Relaxed structures from a DFT study of gaseous GaMe2(SH); name: dimethyl(sulfanyl)gallium

They can include metastable forms and fragments. An ion may have rearranged or come apart. Learned potentials proposed many of the starting structures.

The neutral form of GaMe2(SH) (2 C, 1 Ga, 7 H and 1 S atoms, singlet), relaxed in ωB97X-D3(BJ):
11
pbc="F F F"
Ga 0.323 -0.061 0.046
C -1.377 -0.979 0.389
H -2.209 -0.508 -0.135
H -1.318 -2.027 0.086
H -1.595 -0.961 1.461
C 0.582 1.699 -0.779
H 0.305 1.66 -1.836
H -0.059 2.446 -0.304
H 1.619 2.029 -0.708
S 2.173 -1.104 0.654
H 1.556 -2.195 1.126

The cation of GaMe2(SH) (2 C, 1 Ga, 7 H and 1 S atoms, charge +1, doublet), relaxed in ωB97X-D3(BJ):
11
pbc="F F F"
Ga -0.09 0.108 0.06
C -1.57 -0.998 0.609
H -2.511 -0.556 0.276
H -1.476 -1.998 0.181
H -1.584 -1.088 1.697
C 0.687 1.654 -0.789
H 1.373 1.347 -1.582
H -0.096 2.279 -1.219
H 1.248 2.238 -0.056
S 1.905 -1.116 0.961
H 2.114 -1.869 -0.138

The anion of GaMe2(SH) (2 C, 1 Ga, 7 H and 1 S atoms, charge -1, doublet), relaxed in ωB97X-D3(BJ):
11
pbc="F F F"
Ga -0.516 -0.526 0.278
C 1.357 -0.864 0.975
H 2.09 -0.428 0.283
H 1.501 -0.405 1.959
H 1.567 -1.933 1.063
C -0.892 1.437 -0.079
H -0.869 2.02 0.849
H -1.87 1.581 -0.547
H -0.126 1.834 -0.758
S -0.538 -1.618 -1.81
H -1.703 -1.097 -2.214
